Relaxed structures from a DFT study of gaseous InCl2(NSi2H6); name: dichloro(disilylamido)indium

They can include metastable forms and fragments. An ion may have rearranged or come apart. Learned potentials proposed many of the starting structures.

The neutral form of InCl2(NSi2H6) (2 Cl, 6 H, 1 In, 1 N and 2 Si atoms, singlet), relaxed in ωB97X-D3(BJ):
12
pbc="F F F"
In -1.851 -0.154 0.741
Cl -2.53 -2.275 1.303
Cl -3.298 1.589 1.063
Si 0.927 -1.415 -0.255
N -0.006 0.023 -0.003
Si 0.644 1.58 -0.38
H 0.226 -2.351 -1.168
H 2.219 -1.005 -0.864
H 1.188 -2.122 1.023
H -0.371 2.6 -0.02
H 1.89 1.836 0.385
H 0.962 1.694 -1.826

The cation of InCl2(NSi2H6) (2 Cl, 6 H, 1 In, 1 N and 2 Si atoms, charge +1, doublet), relaxed in ωB97X-D3(BJ):
12
pbc="F F F"
In -2.087 0.286 0.458
Cl -2.876 -1.587 1.416
Cl -2.687 2.35 -0.199
Si 0.615 -1.678 -0.203
N 0.005 -0.001 0
Si 1.053 1.449 -0.163
H -0.472 -2.43 -0.856
H 1.862 -1.609 -0.983
H 0.82 -2.077 1.209
H 0.57 2.416 0.841
H 2.448 1.016 0.031
H 0.749 1.865 -1.551

The anion of InCl2(NSi2H6) (2 Cl, 6 H, 1 In, 1 N and 2 Si atoms, charge -1, doublet), relaxed in ωB97X-D3(BJ):
12
pbc="F F F"
In -1.372 -0.727 1.523
Cl -0.922 0.91 3.263
Cl -0.269 -2.824 2.069
Si 0.576 -1.154 -1.081
N -0.23 -0.012 -0.119
Si -0.1 1.671 -0.286
H -0.256 -2.367 -1.317
H 0.893 -0.575 -2.427
H 1.88 -1.631 -0.534
H -1.344 2.357 0.163
H 1.028 2.297 0.464
H 0.115 2.053 -1.719

The neutral form of InCl(NSi2H6) (1 Cl, 6 H, 1 In, 1 N and 2 Si atoms, doublet), relaxed in ωB97X-D3(BJ):
11
pbc="F F F"
In -1.434 -0.759 1.743
Cl -3.274 -1.784 0.707
Si 1.348 0.748 0.874
N -0.095 -0.043 0.361
Si -0.417 -0.244 -1.33
H 1.359 0.77 2.363
H 2.569 0.042 0.406
H 1.421 2.149 0.384
H 0.714 0.375 -2.074
H -1.68 0.423 -1.731
H -0.511 -1.677 -1.704

The cation of InCl(NSi2H6) (1 Cl, 6 H, 1 In, 1 N and 2 Si atoms, charge +1, singlet), relaxed in ωB97X-D3(BJ):
11
pbc="F F F"
In -1.687 0.614 0.858
Cl -3.55 1.302 1.809
Si 1.411 0.51 0.866
N -0.06 0.018 0.023
Si -0.267 -0.93 -1.452
H 0.877 1.275 2.033
H 2.154 -0.68 1.319
H 2.222 1.381 -0.006
H -1.749 -0.981 -1.609
H 0.286 -2.283 -1.257
H 0.361 -0.226 -2.585

The anion of InCl(NSi2H6) (1 Cl, 6 H, 1 In, 1 N and 2 Si atoms, charge -1, singlet), relaxed in ωB97X-D3(BJ):
11
pbc="F F F"
In -0.893 -0.51 2.398
Cl -2.92 -1.562 1.279
Si 1.474 0.795 0.418
N -0.006 -0.012 0.419
Si -0.757 -0.406 -1.056
H 1.942 1.037 1.82
H 2.598 0.065 -0.261
H 1.464 2.144 -0.241
H 0.112 0.06 -2.198
H -2.071 0.255 -1.286
H -0.942 -1.865 -1.293
